Relaxed structures from a DFT study of Zn at the coincidence interface of Cu(111) with Ru(0001)

They can include metastable forms and reference structures, such as a clean host or a free molecule. Learned potentials proposed many of the starting structures, and made any amorphous part.

A periodic cell (Cu90Ru48Zn), relaxed in r2SCAN with the first 25 atoms held:
139
Lattice="8.8487 2.1895 0 -6.3205 6.5684 0 0 0 23.3596" pbc="T T T"
Ru 1.865 1.82 19.224
Ru -0.64 2.51 19.224
Ru 6.286 2.876 19.211
Ru 3.736 3.631 19.201
Ru 1.248 4.398 19.211
Ru -1.245 5.075 19.206
Ru 5.706 5.415 19.201
Ru -3.764 5.81 19.211
Ru 3.176 6.228 19.201
Ru -6.305 6.564 19.224
Ru 0.625 6.946 19.206
Ru -1.931 7.631 19.206
Cu 0.414 1.442 21.442
Cu 3.009 1.428 21.478
Cu 5.542 1.465 21.459
Cu 1.751 3.516 21.503
Cu -0.872 3.696 21.478
Cu 6.797 3.752 21.503
Cu 0.398 5.747 21.459
Cu -4.779 5.815 21.503
Cu -2.171 5.871 21.459
Cu 1.633 7.959 21.478
Cu 4.341 3.645 21.597
Cu -3.459 3.742 21.597
Cu 2.886 5.696 21.597
Cu 1.685 0.737 0.176
Cu -2.117 2.923 0.221
Cu 0.397 2.896 0.176
Cu 2.966 2.902 0.222
Cu 5.527 2.895 0.233
Cu 8.021 2.89 0.176
Cu -3.392 5.143 0.233
Cu -0.874 5.102 0.191
Cu 1.647 5.054 0.234
Cu -2.089 7.303 0.191
Cu 0.424 7.255 0.191
Cu 2.934 7.267 0.221
Cu 4.211 5.094 0.28
Cu -0.844 2.164 2.26
Cu 1.68 2.183 2.26
Cu 4.225 2.181 2.273
Cu 6.764 2.161 2.267
Cu -2.114 4.369 2.274
Cu 0.401 4.354 2.268
Cu 2.943 4.361 2.294
Cu 5.487 4.359 2.294
Cu 1.689 6.544 2.275
Cu -5.885 6.557 2.26
Cu -3.365 6.578 2.267
Cu -0.839 6.554 2.259
Cu 4.218 6.563 2.294
Cu 0.432 1.447 4.331
Cu 5.492 1.445 4.323
Cu 2.956 1.458 4.329
Cu -3.361 3.633 4.345
Cu -0.842 3.626 4.331
Cu 1.683 3.638 4.338
Cu 4.221 3.637 4.344
Cu 6.756 3.624 4.337
Cu -4.618 5.835 4.336
Cu -2.098 5.828 4.324
Cu 0.429 5.822 4.324
Cu 2.961 5.827 4.345
Cu 1.708 8.012 4.329
Cu 1.707 0.729 6.404
Cu -2.095 2.886 6.4
Cu 0.427 2.905 6.405
Cu 2.95 2.922 6.397
Cu 5.488 2.902 6.394
Cu 8.033 2.901 6.404
Cu -3.346 5.092 6.395
Cu -0.829 5.088 6.375
Cu 1.7 5.105 6.396
Cu 4.229 5.096 6.411
Cu -2.094 7.292 6.374
Cu 0.449 7.289 6.374
Cu 2.988 7.293 6.399
Cu 4.188 2.188 8.433
Cu 6.748 2.182 8.443
Cu -2.07 4.321 8.441
Cu 0.454 4.384 8.45
Cu -3.338 6.537 8.444
Cu -0.817 6.558 8.391
Cu 1.742 6.593 8.439
Cu -0.83 2.162 8.485
Cu 1.697 2.195 8.481
Cu 5.478 4.35 8.479
Cu 2.964 4.395 8.48
Cu 4.262 6.547 8.48
Cu -5.854 6.558 8.482
Cu 5.378 1.442 10.428
Cu -1.991 5.73 10.437
Cu 0.508 5.954 10.443
Cu 2.929 1.322 10.524
Cu -0.69 3.662 10.537
Cu 1.633 8.127 10.53
Zn 0.445 1.449 10.598
Cu -3.287 3.591 10.575
Cu 4.156 3.613 10.57
Cu 1.75 3.697 10.557
Cu 6.683 3.65 10.555
Cu -4.569 5.756 10.556
Cu 2.994 5.904 10.577
Ru 3.394 2.191 12.827
Ru 0.824 2.89 12.822
Ru 7.809 3.241 12.82
Ru -1.72 3.628 12.827
Ru 5.292 4 12.828
Ru 2.736 4.691 12.828
Ru 0.185 5.408 12.834
Ru -2.346 6.213 12.835
Ru 4.609 6.555 12.829
Ru -4.843 6.925 12.822
Ru 2.113 7.235 12.826
Ru -0.381 8.001 12.835
Ru 1.895 1.806 14.941
Ru -0.642 2.53 14.941
Ru 6.317 2.898 14.937
Ru 1.262 4.354 14.94
Ru -1.278 5.083 14.92
Ru -3.8 5.815 14.942
Ru 0.634 6.903 14.92
Ru -1.898 7.648 14.917
Ru 2.527 8.729 14.943
Ru 3.79 3.634 14.958
Ru 5.676 5.448 14.959
Ru 3.162 6.175 14.962
Ru 3.365 2.166 17.099
Ru 0.834 2.902 17.098
Ru 7.788 3.257 17.099
Ru -1.688 3.627 17.098
Ru 5.258 3.984 17.117
Ru 2.728 4.73 17.116
Ru 0.2 5.459 17.076
Ru -2.314 6.185 17.078
Ru 4.639 6.548 17.118
Ru -4.845 6.914 17.1
Ru 2.1 7.28 17.099
Ru -0.429 7.999 17.078

A periodic cell (Cu90Ru48Zn), relaxed in r2SCAN with the first 25 atoms held:
139
Lattice="8.8487 2.1895 0 -6.3205 6.5684 0 0 0 23.3596" pbc="T T T"
Ru 1.865 1.82 19.224
Ru -0.64 2.51 19.224
Ru 6.286 2.876 19.211
Ru 3.736 3.631 19.201
Ru 1.248 4.398 19.211
Ru -1.245 5.075 19.206
Ru 5.706 5.415 19.201
Ru -3.764 5.81 19.211
Ru 3.176 6.228 19.201
Ru -6.305 6.564 19.224
Ru 0.625 6.946 19.206
Ru -1.931 7.631 19.206
Cu 0.414 1.442 21.442
Cu 3.009 1.428 21.478
Cu 5.542 1.465 21.459
Cu 1.751 3.516 21.503
Cu -0.872 3.696 21.478
Cu 6.797 3.752 21.503
Cu 0.398 5.747 21.459
Cu -4.779 5.815 21.503
Cu -2.171 5.871 21.459
Cu 1.633 7.959 21.478
Cu 4.341 3.645 21.597
Cu -3.459 3.742 21.597
Cu 2.886 5.696 21.597
Cu 1.685 0.737 0.175
Cu -2.118 2.924 0.222
Cu 0.396 2.897 0.176
Cu 2.965 2.902 0.221
Cu 5.526 2.895 0.233
Cu 8.019 2.891 0.176
Cu -3.393 5.144 0.233
Cu -0.875 5.103 0.191
Cu 1.646 5.055 0.234
Cu -2.09 7.303 0.191
Cu 0.423 7.256 0.191
Cu 2.932 7.267 0.221
Cu 4.209 5.094 0.279
Cu -0.846 2.166 2.26
Cu 1.678 2.184 2.259
Cu 4.224 2.182 2.272
Cu 6.762 2.163 2.267
Cu -2.117 4.37 2.275
Cu 0.399 4.355 2.269
Cu 2.941 4.361 2.294
Cu 5.484 4.36 2.293
Cu 1.687 6.545 2.274
Cu -5.887 6.558 2.258
Cu -3.367 6.579 2.267
Cu -0.841 6.555 2.259
Cu 4.215 6.563 2.294
Cu 0.428 1.448 4.331
Cu 5.49 1.447 4.322
Cu 2.955 1.46 4.326
Cu -3.365 3.635 4.346
Cu -0.846 3.628 4.333
Cu 1.679 3.638 4.338
Cu 4.217 3.638 4.345
Cu 6.751 3.628 4.335
Cu -4.62 5.837 4.334
Cu -2.1 5.83 4.324
Cu 0.426 5.823 4.325
Cu 2.957 5.827 4.343
Cu 1.705 8.014 4.327
Cu 1.708 0.734 6.398
Cu -2.1 2.887 6.404
Cu 0.422 2.908 6.409
Cu 2.945 2.923 6.399
Cu 5.483 2.905 6.394
Cu 8.022 2.906 6.398
Cu -3.348 5.093 6.394
Cu -0.832 5.09 6.378
Cu 1.695 5.105 6.396
Cu 4.224 5.096 6.411
Cu -2.096 7.295 6.374
Cu 0.443 7.291 6.373
Cu 2.984 7.29 6.392
Cu 4.179 2.192 8.434
Cu 6.731 2.183 8.45
Cu -2.073 4.324 8.442
Cu -3.33 6.54 8.448
Cu -0.82 6.56 8.394
Cu 1.732 6.586 8.44
Cu -0.836 2.171 8.499
Cu 1.689 2.208 8.495
Cu 5.474 4.348 8.481
Cu 0.447 4.386 8.457
Cu 2.96 4.397 8.481
Cu 4.266 6.54 8.483
Zn -5.857 6.567 8.505
Cu 5.36 1.447 10.434
Cu -1.998 5.728 10.44
Cu 0.499 5.96 10.447
Cu 2.904 1.331 10.527
Cu -0.69 3.653 10.54
Cu 1.621 8.14 10.548
Cu 0.436 1.458 10.606
Cu -3.294 3.596 10.576
Cu 4.154 3.619 10.571
Cu 1.743 3.691 10.561
Cu 6.688 3.663 10.56
Cu -4.576 5.759 10.571
Cu 2.985 5.905 10.58
Ru 1.471 0.365 12.817
Ru 3.395 2.189 12.827
Ru 0.822 2.88 12.816
Ru 7.818 3.243 12.814
Ru -1.719 3.628 12.828
Ru 5.293 4.001 12.829
Ru 2.737 4.689 12.83
Ru 0.185 5.406 12.835
Ru -2.346 6.214 12.837
Ru 4.608 6.554 12.833
Ru 2.113 7.234 12.829
Ru -0.378 8 12.836
Ru 1.895 1.806 14.941
Ru -0.641 2.529 14.94
Ru 6.317 2.897 14.937
Ru 1.262 4.354 14.94
Ru -1.277 5.083 14.92
Ru -3.799 5.814 14.941
Ru 0.634 6.903 14.922
Ru -1.897 7.648 14.919
Ru 2.528 8.729 14.941
Ru 3.79 3.633 14.958
Ru 5.676 5.447 14.959
Ru 3.162 6.174 14.964
Ru 3.365 2.166 17.099
Ru 0.834 2.902 17.097
Ru 7.788 3.257 17.098
Ru -1.688 3.627 17.099
Ru 5.258 3.984 17.117
Ru 2.728 4.729 17.117
Ru 0.2 5.458 17.077
Ru -2.314 6.184 17.078
Ru 4.639 6.548 17.118
Ru -4.844 6.913 17.1
Ru 2.1 7.279 17.099
Ru -0.429 7.999 17.078

A periodic cell (Cu90Ru48Zn), relaxed in r2SCAN with the first 25 atoms held:
139
Lattice="8.8487 2.1895 0 -6.3205 6.5684 0 0 0 23.3596" pbc="T T T"
Ru 1.865 1.82 19.224
Ru -0.64 2.51 19.224
Ru 6.286 2.876 19.211
Ru 3.736 3.631 19.201
Ru 1.248 4.398 19.211
Ru -1.245 5.075 19.206
Ru 5.706 5.415 19.201
Ru -3.764 5.81 19.211
Ru 3.176 6.228 19.201
Ru -6.305 6.564 19.224
Ru 0.625 6.946 19.206
Ru -1.931 7.631 19.206
Cu 0.414 1.442 21.442
Cu 3.009 1.428 21.478
Cu 5.542 1.465 21.459
Cu 1.751 3.516 21.503
Cu -0.872 3.696 21.478
Cu 6.797 3.752 21.503
Cu 0.398 5.747 21.459
Cu -4.779 5.815 21.503
Cu -2.171 5.871 21.459
Cu 1.633 7.959 21.478
Cu 4.341 3.645 21.597
Cu -3.459 3.742 21.597
Cu 2.886 5.696 21.597
Cu 1.684 0.737 0.176
Cu -2.119 2.923 0.222
Cu 0.395 2.896 0.176
Cu 2.965 2.902 0.222
Cu 5.525 2.895 0.233
Cu 8.019 2.89 0.176
Cu -3.393 5.143 0.233
Cu -0.876 5.102 0.19
Cu 1.646 5.054 0.234
Cu -2.091 7.303 0.19
Cu 0.423 7.255 0.19
Cu 2.933 7.267 0.222
Cu 4.209 5.094 0.28
Cu -0.846 2.163 2.259
Cu 1.677 2.183 2.259
Cu 4.223 2.182 2.273
Cu 6.763 2.16 2.266
Cu -2.117 4.368 2.273
Cu 0.399 4.354 2.267
Cu 2.941 4.361 2.296
Cu 5.484 4.358 2.295
Cu 1.688 6.543 2.274
Cu -5.886 6.557 2.26
Cu -3.367 6.579 2.267
Cu -0.842 6.554 2.255
Cu 4.216 6.563 2.296
Cu 0.428 1.446 4.334
Cu 5.489 1.445 4.319
Cu 2.95 1.461 4.326
Cu -3.363 3.631 4.347
Cu -0.846 3.622 4.328
Cu 1.678 3.639 4.339
Cu 4.216 3.637 4.347
Cu 6.753 3.621 4.338
Cu -4.618 5.836 4.337
Cu -2.101 5.828 4.319
Cu 0.426 5.822 4.32
Cu 2.959 5.828 4.348
Cu 1.709 8.013 4.326
Cu 1.702 0.73 6.407
Cu -2.097 2.879 6.403
Cu 0.422 2.903 6.408
Cu 2.94 2.922 6.401
Cu 5.482 2.901 6.395
Cu 8.03 2.9 6.407
Cu -3.349 5.089 6.395
Cu -0.832 5.079 6.365
Cu 1.697 5.106 6.397
Cu 4.225 5.095 6.414
Cu -2.106 7.295 6.364
Cu 0.45 7.293 6.364
Cu 2.987 7.297 6.402
Cu 4.172 2.196 8.438
Cu -2.077 4.306 8.443
Cu -3.359 6.534 8.45
Zn -0.824 6.556 8.398
Cu 1.75 6.597 8.443
Cu -0.826 2.158 8.497
Cu 1.685 2.187 8.494
Cu 6.748 2.194 8.451
Cu 5.472 4.346 8.483
Cu 0.458 4.371 8.457
Cu 2.958 4.395 8.483
Cu 4.259 6.545 8.483
Cu -5.862 6.565 8.495
Cu 5.362 1.454 10.446
Cu 2.904 1.323 10.529
Cu -0.687 3.644 10.54
Cu -2.006 5.714 10.451
Cu 0.515 5.954 10.458
Cu 1.637 8.139 10.536
Cu 0.439 1.448 10.593
Cu -3.297 3.59 10.576
Cu 4.157 3.617 10.573
Cu 1.749 3.68 10.559
Cu 6.693 3.66 10.558
Cu -4.592 5.76 10.556
Cu 2.99 5.898 10.579
Ru 3.396 2.189 12.826
Ru 0.822 2.88 12.813
Ru 7.819 3.244 12.812
Ru -1.719 3.631 12.827
Ru 5.295 4.001 12.829
Ru 2.738 4.688 12.829
Ru 0.184 5.405 12.841
Ru -2.345 6.216 12.842
Ru 4.609 6.556 12.83
Ru -4.848 6.931 12.813
Ru 2.113 7.234 12.826
Ru -0.376 8 12.841
Ru 1.894 1.807 14.939
Ru -0.641 2.529 14.939
Ru 6.318 2.898 14.937
Ru 1.262 4.353 14.94
Ru -1.278 5.083 14.923
Ru -3.8 5.815 14.94
Ru 0.635 6.903 14.924
Ru -1.897 7.649 14.921
Ru 2.528 8.73 14.94
Ru 3.79 3.634 14.958
Ru 5.676 5.448 14.959
Ru 3.162 6.174 14.961
Ru 3.364 2.167 17.099
Ru 0.834 2.903 17.097
Ru 7.788 3.257 17.098
Ru -1.688 3.627 17.098
Ru 5.258 3.984 17.117
Ru 2.728 4.73 17.116
Ru 0.2 5.458 17.077
Ru -2.315 6.185 17.079
Ru 4.639 6.549 17.118
Ru -4.845 6.914 17.099
Ru 2.1 7.28 17.098
Ru -0.428 8 17.079

A slab (Cu90Ru48Zn), relaxed in r2SCAN with the first 25 atoms held:
139
Lattice="8.8487 2.1895 0 -6.3205 6.5684 0 0 0 34.05" pbc="T T F"
Ru 1.866 1.82 12.896
Ru -0.639 2.51 12.896
Ru 6.286 2.876 12.884
Ru 3.737 3.631 12.874
Ru 1.248 4.398 12.884
Ru -1.245 5.075 12.879
Ru 5.706 5.415 12.874
Ru -3.764 5.81 12.884
Ru 3.176 6.228 12.874
Ru -6.305 6.564 12.896
Ru 0.625 6.947 12.879
Ru -1.93 7.631 12.879
Cu 0.414 1.442 15.114
Cu 5.542 1.466 15.132
Cu 0.399 5.747 15.132
Cu -2.17 5.871 15.132
Cu 3.009 1.429 15.15
Cu 1.751 3.516 15.176
Cu -0.872 3.696 15.15
Cu 6.798 3.752 15.176
Cu -4.779 5.815 15.176
Cu 1.633 7.959 15.15
Cu 4.342 3.646 15.269
Cu -3.458 3.742 15.269
Cu 2.887 5.697 15.269
Ru 3.356 2.173 6.507
Ru 0.827 2.9 6.507
Ru 7.784 3.263 6.507
Ru -1.699 3.627 6.507
Ru 5.254 3.994 6.51
Ru 2.727 4.726 6.51
Ru 0.198 5.454 6.504
Ru -2.33 6.185 6.504
Ru 4.624 6.549 6.51
Ru -4.857 6.917 6.507
Ru 2.098 7.28 6.507
Ru -0.433 8.009 6.504
Ru 1.884 1.807 8.611
Ru -0.643 2.534 8.612
Ru 6.308 2.902 8.606
Ru 3.78 3.632 8.604
Ru 1.255 4.361 8.605
Ru -1.275 5.087 8.598
Ru 5.677 5.453 8.604
Ru -3.803 5.819 8.605
Ru 3.152 6.186 8.603
Ru 0.624 6.916 8.598
Ru -1.909 7.646 8.598
Ru 2.519 8.74 8.611
Ru 3.361 2.171 10.775
Ru 0.833 2.907 10.78
Ru 7.784 3.262 10.781
Ru -1.691 3.63 10.775
Ru 5.254 3.989 10.788
Ru 2.728 4.734 10.787
Ru 0.201 5.462 10.753
Ru -2.319 6.185 10.752
Ru 4.636 6.549 10.787
Ru -4.848 6.915 10.78
Ru 2.1 7.283 10.775
Ru -0.432 8.005 10.753
Cu 1.68 0.73 17.213
Cu 0.392 2.89 17.213
Cu 8.015 2.883 17.212
Cu -0.879 5.096 17.229
Cu 0.419 7.249 17.228
Cu -2.095 7.296 17.229
Cu -2.123 2.917 17.258
Cu 2.961 2.894 17.258
Cu 5.52 2.888 17.27
Cu 1.643 5.048 17.27
Cu -3.396 5.136 17.271
Cu 4.205 5.087 17.314
Cu 2.928 7.261 17.258
Cu -0.856 2.155 19.299
Cu 1.669 2.172 19.299
Cu 4.212 2.169 19.315
Cu 6.75 2.151 19.309
Cu 0.391 4.345 19.308
Cu 5.474 4.349 19.332
Cu -2.126 4.359 19.316
Cu 2.932 4.351 19.332
Cu -5.9 6.545 19.3
Cu -0.853 6.543 19.303
Cu 1.675 6.533 19.315
Cu -3.379 6.565 19.311
Cu 4.204 6.551 19.333
Cu 0.407 1.428 21.37
Cu 2.934 1.435 21.376
Cu 5.467 1.428 21.373
Cu -3.385 3.618 21.387
Cu -0.862 3.613 21.374
Cu 1.665 3.617 21.378
Cu 4.2 3.617 21.385
Cu 6.73 3.612 21.376
Cu -4.646 5.812 21.38
Cu -2.122 5.81 21.375
Cu 0.405 5.805 21.375
Cu 2.935 5.807 21.387
Cu 1.678 7.994 21.376
Cu 1.668 0.7 23.441
Cu -2.125 2.885 23.444
Cu 0.401 2.886 23.44
Cu 2.93 2.888 23.443
Cu 5.461 2.886 23.444
Cu 7.988 2.887 23.438
Cu -3.388 5.077 23.445
Cu -0.861 5.076 23.439
Cu 1.666 5.075 23.444
Cu 4.195 5.074 23.446
Cu -2.122 7.268 23.436
Cu 0.405 7.266 23.439
Cu 2.933 7.267 23.446
Cu -0.864 2.149 25.499
Cu 4.192 2.149 25.498
Cu 1.663 2.152 25.498
Cu 6.723 2.151 25.498
Cu -2.127 4.339 25.498
Cu 0.399 4.339 25.499
Cu 2.929 4.34 25.502
Cu 5.455 4.34 25.501
Cu -5.919 6.529 25.498
Cu -3.393 6.53 25.497
Cu -0.865 6.53 25.497
Cu 1.664 6.529 25.499
Cu 4.193 6.531 25.502
Cu 0.395 1.424 27.545
Cu 2.931 1.426 27.544
Cu 5.456 1.418 27.539
Cu -3.387 3.599 27.547
Cu -0.863 3.606 27.541
Cu 1.662 3.608 27.542
Cu 4.193 3.606 27.542
Cu 6.719 3.606 27.541
Cu -2.12 5.796 27.544
Cu 0.398 5.795 27.54
Cu 2.923 5.789 27.547
Cu 1.654 7.985 27.545
Zn -4.658 5.794 27.689

A slab (Cu90Ru48Zn), relaxed in r2SCAN with the first 25 atoms held:
139
Lattice="8.8487 2.1895 0 -6.3205 6.5684 0 0 0 34.05" pbc="T T F"
Ru 1.866 1.82 12.896
Ru -0.639 2.51 12.896
Ru 6.286 2.876 12.884
Ru 3.737 3.631 12.874
Ru 1.248 4.398 12.884
Ru -1.245 5.075 12.879
Ru 5.706 5.415 12.874
Ru -3.764 5.81 12.884
Ru 3.176 6.228 12.874
Ru -6.305 6.564 12.896
Ru 0.625 6.947 12.879
Ru -1.93 7.631 12.879
Cu 0.414 1.442 15.114
Cu 5.542 1.466 15.132
Cu 0.399 5.747 15.132
Cu -2.17 5.871 15.132
Cu 3.009 1.429 15.15
Cu 1.751 3.516 15.176
Cu -0.872 3.696 15.15
Cu 6.798 3.752 15.176
Cu -4.779 5.815 15.176
Cu 1.633 7.959 15.15
Cu 4.342 3.646 15.269
Cu -3.458 3.742 15.269
Cu 2.887 5.697 15.269
Ru 3.354 2.173 6.51
Ru 0.825 2.899 6.51
Ru 7.783 3.262 6.51
Ru -1.701 3.626 6.51
Ru 5.252 3.994 6.513
Ru 2.725 4.725 6.513
Ru 0.196 5.454 6.507
Ru -2.332 6.185 6.507
Ru 4.622 6.548 6.513
Ru -4.858 6.917 6.51
Ru 2.096 7.28 6.51
Ru -0.435 8.009 6.507
Ru 1.883 1.807 8.614
Ru -0.644 2.534 8.614
Ru 6.307 2.901 8.608
Ru 3.779 3.632 8.607
Ru 1.254 4.36 8.608
Ru -1.276 5.087 8.601
Ru 5.676 5.452 8.607
Ru -3.805 5.818 8.608
Ru 3.15 6.185 8.606
Ru 0.622 6.916 8.601
Ru -1.91 7.646 8.601
Ru 2.518 8.74 8.614
Ru 3.36 2.171 10.776
Ru 0.832 2.907 10.781
Ru 7.784 3.262 10.782
Ru -1.692 3.63 10.776
Ru 5.254 3.989 10.789
Ru 2.727 4.734 10.788
Ru 0.2 5.462 10.754
Ru -2.319 6.185 10.754
Ru 4.635 6.549 10.788
Ru -4.848 6.915 10.781
Ru 2.099 7.283 10.776
Ru -0.433 8.005 10.755
Cu 1.682 0.73 17.212
Cu 0.393 2.89 17.213
Cu 8.016 2.884 17.213
Cu -0.877 5.096 17.229
Cu 0.421 7.249 17.229
Cu -2.093 7.296 17.229
Cu -2.121 2.917 17.258
Cu 2.962 2.894 17.258
Cu 5.521 2.888 17.271
Cu 1.644 5.047 17.27
Cu -3.394 5.136 17.27
Cu 4.207 5.087 17.315
Cu 2.93 7.26 17.257
Cu -0.854 2.156 19.3
Cu 1.671 2.172 19.299
Cu 4.215 2.17 19.316
Cu 6.752 2.151 19.31
Cu 0.394 4.346 19.308
Cu 5.477 4.349 19.334
Cu -2.123 4.36 19.316
Cu 2.935 4.35 19.332
Cu -5.898 6.544 19.298
Cu -0.85 6.545 19.304
Cu 1.678 6.533 19.314
Cu -3.377 6.566 19.309
Cu 4.208 6.551 19.331
Cu 0.41 1.425 21.367
Cu 2.937 1.436 21.376
Cu 5.47 1.428 21.377
Cu -3.379 3.618 21.388
Cu -0.858 3.613 21.375
Cu 1.669 3.617 21.378
Cu 4.204 3.618 21.389
Cu 6.735 3.611 21.381
Cu -4.642 5.812 21.378
Cu -2.12 5.813 21.373
Cu 0.409 5.805 21.374
Cu 2.942 5.808 21.384
Cu 1.681 7.992 21.375
Cu 1.673 0.697 23.441
Cu -2.12 2.883 23.447
Cu 0.408 2.876 23.434
Cu 2.937 2.888 23.447
Cu 5.466 2.886 23.449
Cu 7.995 2.882 23.443
Cu -3.384 5.079 23.444
Cu -0.864 5.079 23.433
Cu 1.68 5.08 23.437
Cu -2.122 7.269 23.441
Cu 0.41 7.266 23.442
Cu 2.941 7.267 23.445
Cu 4.205 5.077 23.451
Cu -0.862 2.139 25.507
Cu 1.678 2.14 25.506
Cu 6.727 2.15 25.506
Cu 4.199 2.151 25.506
Cu -2.134 4.337 25.506
Zn 0.406 4.339 25.508
Cu 2.947 4.34 25.51
Cu 5.465 4.338 25.509
Cu -5.911 6.532 25.504
Cu -3.385 6.527 25.503
Cu -0.865 6.54 25.504
Cu 1.677 6.542 25.506
Cu 4.197 6.53 25.506
Cu 2.939 1.414 27.548
Cu -4.649 5.796 27.546
Cu -2.12 5.794 27.55
Cu 1.672 7.99 27.55
Cu 0.408 1.418 27.552
Cu 5.464 1.419 27.551
Cu -3.389 3.605 27.55
Cu -0.863 3.603 27.572
Cu 1.676 3.602 27.572
Cu 4.201 3.604 27.553
Cu 6.726 3.605 27.552
Cu 0.407 5.803 27.572
Cu 2.933 5.797 27.552

A slab (Cu91Ru48Zn), relaxed in r2SCAN with the first 25 atoms held:
140
Lattice="8.8487 2.1895 0 -6.3205 6.5684 0 0 0 34.05" pbc="T T F"
Ru 1.866 1.82 12.896
Ru -0.639 2.51 12.896
Ru 6.286 2.876 12.884
Ru 3.737 3.631 12.874
Ru 1.248 4.398 12.884
Ru -1.245 5.075 12.879
Ru 5.706 5.415 12.874
Ru -3.764 5.81 12.884
Ru 3.176 6.228 12.874
Ru -6.305 6.564 12.896
Ru 0.625 6.947 12.879
Ru -1.93 7.631 12.879
Cu 0.414 1.442 15.114
Cu 5.542 1.466 15.132
Cu 0.399 5.747 15.132
Cu -2.17 5.871 15.132
Cu 3.009 1.429 15.15
Cu 1.751 3.516 15.176
Cu -0.872 3.696 15.15
Cu 6.798 3.752 15.176
Cu -4.779 5.815 15.176
Cu 1.633 7.959 15.15
Cu 4.342 3.646 15.269
Cu -3.458 3.742 15.269
Cu 2.887 5.697 15.269
Zn 0.407 1.44 4.461
Ru 3.355 2.174 6.505
Ru 0.839 2.941 6.491
Ru 7.745 3.253 6.493
Ru -1.697 3.626 6.505
Ru 5.25 3.994 6.511
Ru 2.729 4.731 6.511
Ru 0.199 5.459 6.505
Ru -2.326 6.182 6.506
Ru 4.628 6.546 6.511
Ru -4.827 6.887 6.492
Ru 2.099 7.282 6.505
Ru -0.437 8.008 6.505
Ru 1.886 1.809 8.619
Ru -0.644 2.536 8.62
Ru 6.309 2.902 8.608
Ru 3.782 3.633 8.601
Ru 1.255 4.361 8.607
Ru -1.276 5.089 8.595
Ru 5.676 5.454 8.601
Ru -3.804 5.819 8.607
Ru 3.151 6.184 8.6
Ru 0.624 6.915 8.594
Ru -1.907 7.647 8.595
Ru 2.519 8.739 8.62
Ru 3.361 2.171 10.772
Ru 0.832 2.906 10.775
Ru 7.785 3.262 10.776
Ru -1.692 3.63 10.772
Ru 5.254 3.99 10.789
Ru 2.729 4.734 10.788
Ru 0.2 5.462 10.753
Ru -2.318 6.186 10.753
Ru 4.635 6.549 10.788
Ru -4.849 6.916 10.775
Ru 2.099 7.282 10.771
Ru -0.432 8.005 10.754
Cu 1.681 0.729 17.212
Cu 0.393 2.889 17.213
Cu 8.016 2.883 17.212
Cu -0.878 5.096 17.23
Cu 0.42 7.248 17.229
Cu -2.093 7.295 17.229
Cu -2.122 2.916 17.258
Cu 2.962 2.894 17.257
Cu 5.521 2.887 17.27
Cu 1.644 5.047 17.27
Cu -3.395 5.135 17.271
Cu 4.206 5.086 17.315
Cu 2.929 7.26 17.258
Cu 6.75 2.149 19.309
Cu -0.855 2.154 19.299
Cu 1.67 2.17 19.299
Cu 4.213 2.168 19.316
Cu 0.392 4.344 19.309
Cu 2.933 4.349 19.332
Cu 5.475 4.347 19.333
Cu -2.125 4.357 19.316
Cu -5.899 6.543 19.299
Cu -0.852 6.542 19.305
Cu 1.676 6.532 19.315
Cu 4.205 6.55 19.333
Cu -3.378 6.564 19.31
Cu 0.408 1.426 21.369
Cu 2.936 1.433 21.376
Cu 5.468 1.426 21.375
Cu -3.384 3.616 21.387
Cu -0.861 3.611 21.375
Cu 1.666 3.615 21.378
Cu 4.201 3.616 21.387
Cu 6.732 3.611 21.379
Cu -4.645 5.811 21.379
Cu -2.121 5.809 21.375
Cu 0.406 5.803 21.375
Cu 2.937 5.806 21.387
Cu 1.679 7.993 21.375
Cu 1.669 0.697 23.44
Cu -2.123 2.883 23.444
Cu 0.404 2.883 23.44
Cu 2.932 2.886 23.444
Cu 5.463 2.884 23.444
Cu 7.992 2.884 23.44
Cu -3.386 5.075 23.444
Cu -0.86 5.073 23.439
Cu 1.668 5.074 23.443
Cu 4.197 5.074 23.449
Cu -2.123 7.265 23.439
Cu 0.406 7.263 23.439
Cu 2.935 7.265 23.444
Cu -0.861 2.146 25.5
Cu 1.666 2.147 25.499
Cu 4.195 2.147 25.499
Cu 6.724 2.147 25.498
Cu -2.126 4.336 25.5
Cu 0.402 4.336 25.498
Cu 2.93 4.337 25.502
Cu 5.459 4.336 25.502
Cu -5.917 6.526 25.5
Cu -3.389 6.527 25.498
Cu -0.862 6.526 25.497
Cu 1.667 6.526 25.499
Cu 4.196 6.526 25.502
Cu 0.402 1.414 27.542
Cu 2.931 1.414 27.541
Cu 5.459 1.414 27.54
Cu -3.389 3.603 27.544
Cu -0.862 3.603 27.542
Cu 1.666 3.604 27.542
Cu 4.195 3.603 27.543
Cu 6.723 3.603 27.543
Cu -4.653 5.793 27.542
Cu -2.125 5.793 27.54
Cu 0.402 5.793 27.54
Cu 2.931 5.793 27.543
Cu 1.667 7.982 27.541
